Relaxed structures: Fd-3m Si(110) on Fd-3m La2Zr2O7(110)

4 cells of Si(110) on 1 of La2Zr2O7(110), with [1-10] along [1-10]; the film is strained by −0.7% and −0.7% in the plane and +0.5% along its normal. The learned potential PET-MAD placed the film on the substrate, for up to three pairs of terminations. DFT then relaxed up to 6 Å on each side of the interface, with the rest of the substrate held and the rest of the film rigid, and the same atoms of each slab alone.

The interface (H8La20O70Si96Zr20), relaxed in r2SCAN+rVV10:
214
Lattice="7.6252 0 0 0 10.7837 0 0 0 57.6" pbc="T T F"
O 1.7 8.136 7.29
O 5.925 8.134 7.296
La 3.809 9.623 7.519
Zr 0 9.255 7.616
O 1.493 0.008 7.843
O 6.132 0.007 7.842
O 3.814 0.68 9.164
La 1.927 6.744 9.296
La 5.697 6.744 9.291
O 3.81 8.34 9.33
O 0 2.134 9.384
O 3.813 5.228 9.374
O 0 5.549 9.442
O 0.003 8.571 9.449
Zr 1.81 1.202 9.459
Zr 5.815 1.199 9.458
O 2.254 2.711 10.835
O 5.368 2.712 10.831
O 1.597 10.747 10.982
O 6.027 10.748 10.983
Zr 3.811 4.118 11.142
La 7.624 4.053 11.136
La 3.812 9.314 11.371
Zr 0 9.361 11.362
O 2.242 5.39 11.646
O 1.597 8.108 11.624
O 6.028 8.105 11.619
O 5.381 5.387 11.651
O 3.813 0 13.181
La 1.906 1.348 13.181
La 5.719 1.348 13.181
O 0 2.696 13.181
O 3.813 3.158 13.181
O 0 5.854 13.181
Zr 1.906 6.74 13.181
Zr 5.719 6.74 13.181
O 3.813 7.626 13.181
O 0 10.322 13.181
O 2.233 5.392 14.761
O 5.392 5.392 14.761
O 1.579 8.088 14.761
O 6.046 8.088 14.761
La 0 4.044 15.087
Zr 3.813 4.044 15.087
Zr 0 9.436 15.087
La 3.813 9.436 15.087
O 1.579 0 15.414
O 6.046 0 15.414
O 2.233 2.696 15.414
O 5.392 2.696 15.414
O 3.813 0.462 16.994
Zr 1.906 1.348 16.994
Zr 5.719 1.348 16.994
O 0 2.234 16.994
O 3.813 4.93 16.994
O 0 5.392 16.994
La 1.906 6.74 16.994
La 5.719 6.74 16.994
O 3.813 8.088 16.994
O 0 8.55 16.994
O 1.579 0 18.573
O 6.046 0 18.573
O 2.233 2.696 18.573
O 5.392 2.696 18.573
La 0 4.044 18.9
Zr 3.813 4.044 18.9
Zr 0 9.436 18.9
La 3.813 9.436 18.9
O 2.233 5.392 19.227
O 5.392 5.392 19.227
O 1.579 8.088 19.227
O 6.046 8.088 19.227
O 3.813 0 20.806
La 1.906 1.348 20.806
La 5.719 1.348 20.806
O 0 2.696 20.806
O 3.813 3.158 20.806
O 0 5.854 20.806
Zr 1.906 6.74 20.806
Zr 5.719 6.74 20.806
O 3.813 7.626 20.806
O 0 10.322 20.806
O 2.236 5.385 22.335
O 5.395 5.386 22.343
O 1.579 8.153 22.326
O 6.05 8.111 22.382
La 3.815 9.304 22.683
Zr 7.616 9.386 22.671
Zr 3.82 4.119 22.751
La 7.615 4.097 22.754
O 5.998 0.008 23.021
O 2.245 2.71 23.113
O 5.363 2.709 23.059
O 1.56 0.007 23.157
O 0.018 5.593 24.383
Zr 5.758 1.331 24.516
Zr 1.825 1.403 24.548
O 7.598 2.177 24.539
O 3.812 5.103 24.533
O 0.112 8.55 24.636
O 3.858 8.222 24.687
La 5.647 6.537 24.777
La 1.991 6.566 24.813
O 3.762 0.64 24.851
O 6.176 10.646 25.896
O 1.182 0.288 26.448
Zr 7.609 9.318 26.388
La 3.962 9.725 26.503
O 5.877 8.245 26.749
O 1.921 8.419 26.752
Si 6.325 2.447 27.592
Si 2.542 2.674 27.709
Si 0.274 6.058 27.847
Si 4.031 6.068 27.818
Si 0.756 1.182 27.893
Si 5.946 7.343 28.212
Si 2.131 7.457 28.167
Si 4.421 1.496 28.461
Si 0.445 10.423 29.737
Si 6.024 3.554 29.765
Si 2.278 3.615 29.872
Si 0.334 4.906 29.851
Si 4.15 4.972 29.866
Si 2.305 9.024 29.899
Si 6.149 9.022 29.853
Si 4.24 10.391 29.882
Si 0.363 0.909 31.75
Si 4.191 0.945 31.827
Si 2.265 2.265 31.777
Si 6.094 2.288 31.756
Si 0.385 6.278 31.768
Si 4.232 6.31 31.782
Si 2.308 7.645 31.8
Si 6.134 7.68 31.793
Si 2.289 3.608 33.713
Si 6.102 3.608 33.713
Si 0.385 4.965 33.714
Si 4.197 4.965 33.714
Si 2.289 9 33.713
Si 6.102 9 33.713
Si 0.385 10.357 33.714
Si 4.197 10.357 33.714
Si 0.383 0.913 35.643
Si 4.196 0.913 35.643
Si 2.291 2.269 35.644
Si 6.104 2.269 35.644
Si 0.383 6.304 35.643
Si 4.196 6.304 35.643
Si 2.291 7.661 35.644
Si 6.104 7.661 35.644
Si 2.289 3.608 37.573
Si 6.102 3.608 37.573
Si 0.385 4.965 37.573
Si 4.197 4.965 37.573
Si 2.289 9 37.573
Si 6.102 9 37.573
Si 0.385 10.357 37.573
Si 4.197 10.357 37.573
Si 0.383 0.913 39.503
Si 4.196 0.913 39.503
Si 2.291 2.269 39.503
Si 6.104 2.269 39.503
Si 0.383 6.304 39.503
Si 4.196 6.304 39.503
Si 2.291 7.661 39.503
Si 6.104 7.661 39.503
Si 2.289 3.608 41.433
Si 6.102 3.608 41.433
Si 0.385 4.965 41.433
Si 4.197 4.965 41.433
Si 2.289 9 41.433
Si 6.102 9 41.433
Si 0.385 10.357 41.433
Si 4.197 10.357 41.433
Si 0.383 0.913 43.362
Si 4.196 0.913 43.362
Si 2.291 2.269 43.363
Si 6.104 2.269 43.363
Si 0.383 6.304 43.362
Si 4.196 6.304 43.362
Si 2.291 7.661 43.363
Si 6.104 7.661 43.363
Si 2.294 3.613 45.283
Si 6.107 3.613 45.283
Si 0.388 4.965 45.285
Si 4.201 4.965 45.285
Si 2.294 9.005 45.283
Si 6.107 9.005 45.283
Si 0.388 10.357 45.285
Si 4.201 10.357 45.285
Si 0.391 0.922 47.203
Si 4.203 0.922 47.203
Si 2.297 2.277 47.21
Si 6.109 2.277 47.21
Si 0.391 6.314 47.203
Si 4.203 6.314 47.203
Si 2.297 7.668 47.21
Si 6.109 7.668 47.21
Si 2.297 3.628 49.122
Si 6.11 3.628 49.122
Si 0.392 4.969 49.119
Si 4.205 4.969 49.119
Si 2.297 9.02 49.122
Si 6.11 9.02 49.122
Si 0.392 10.361 49.119
Si 4.205 10.361 49.119
H 0.392 0.459 50.326
H 4.205 0.459 50.326
H 2.301 2.743 50.327
H 6.114 2.743 50.327
H 0.392 5.851 50.326
H 4.205 5.851 50.326
H 2.301 8.135 50.327
H 6.114 8.135 50.327

The strained slab of Fd-3m Si(110) alone (H8Si96), relaxed in r2SCAN+rVV10:
104
Lattice="7.6252 0 0 0 10.7837 0 0 0 35.84" pbc="T T F"
Si 2.29 2.473 6.596
Si 6.103 2.473 6.597
Si 2.29 7.866 6.596
Si 6.103 7.866 6.596
Si 0.384 1.335 7.309
Si 4.197 1.335 7.309
Si 0.384 6.728 7.309
Si 4.197 6.728 7.309
Si 2.291 3.593 8.704
Si 6.103 3.593 8.704
Si 2.291 8.984 8.705
Si 6.104 8.984 8.705
Si 0.385 4.945 8.772
Si 4.197 4.945 8.772
Si 0.385 10.336 8.773
Si 4.197 10.336 8.773
Si 0.384 0.928 10.705
Si 4.197 0.928 10.705
Si 2.291 2.293 10.675
Si 6.103 2.293 10.675
Si 0.384 6.319 10.705
Si 4.197 6.32 10.705
Si 2.29 7.685 10.675
Si 6.103 7.685 10.675
Si 2.29 3.611 12.628
Si 6.102 3.611 12.628
Si 0.385 4.967 12.628
Si 4.198 4.967 12.628
Si 2.29 9.003 12.628
Si 6.102 9.003 12.628
Si 0.385 10.359 12.628
Si 4.198 10.359 12.628
Si 0.383 0.915 14.558
Si 4.196 0.915 14.558
Si 2.291 2.271 14.558
Si 6.104 2.271 14.558
Si 0.383 6.307 14.558
Si 4.196 6.307 14.558
Si 2.291 7.663 14.558
Si 6.104 7.663 14.558
Si 2.29 3.611 16.487
Si 6.102 3.611 16.487
Si 0.385 4.967 16.488
Si 4.198 4.967 16.488
Si 2.29 9.003 16.487
Si 6.102 9.003 16.487
Si 0.385 10.359 16.488
Si 4.198 10.359 16.488
Si 0.383 0.915 18.417
Si 4.196 0.915 18.417
Si 2.291 2.271 18.418
Si 6.104 2.271 18.418
Si 0.383 6.307 18.417
Si 4.196 6.307 18.417
Si 2.291 7.663 18.418
Si 6.104 7.663 18.418
Si 2.29 3.611 20.347
Si 6.102 3.611 20.347
Si 0.385 4.967 20.347
Si 4.198 4.967 20.347
Si 2.29 9.003 20.347
Si 6.102 9.003 20.347
Si 0.385 10.359 20.347
Si 4.198 10.359 20.347
Si 0.383 0.915 22.277
Si 4.196 0.915 22.277
Si 2.291 2.271 22.277
Si 6.104 2.271 22.277
Si 0.383 6.307 22.277
Si 4.196 6.307 22.277
Si 2.291 7.663 22.277
Si 6.104 7.663 22.277
Si 2.294 3.616 24.198
Si 6.107 3.616 24.198
Si 0.389 4.968 24.2
Si 4.201 4.968 24.2
Si 2.294 9.008 24.198
Si 6.107 9.008 24.198
Si 0.389 10.359 24.2
Si 4.201 10.359 24.2
Si 0.391 0.924 26.118
Si 4.204 0.924 26.118
Si 2.297 2.279 26.124
Si 6.11 2.279 26.124
Si 0.391 6.316 26.118
Si 4.204 6.316 26.118
Si 2.297 7.671 26.124
Si 6.11 7.671 26.124
Si 2.297 3.631 28.037
Si 6.11 3.631 28.037
Si 0.392 4.972 28.033
Si 4.205 4.972 28.033
Si 2.297 9.023 28.037
Si 6.11 9.023 28.037
Si 0.392 10.363 28.033
Si 4.205 10.363 28.033
H 0.392 0.462 29.241
H 4.205 0.462 29.241
H 2.301 2.745 29.242
H 6.114 2.745 29.242
H 0.392 5.853 29.241
H 4.205 5.853 29.241
H 2.301 8.137 29.242
H 6.114 8.137 29.242
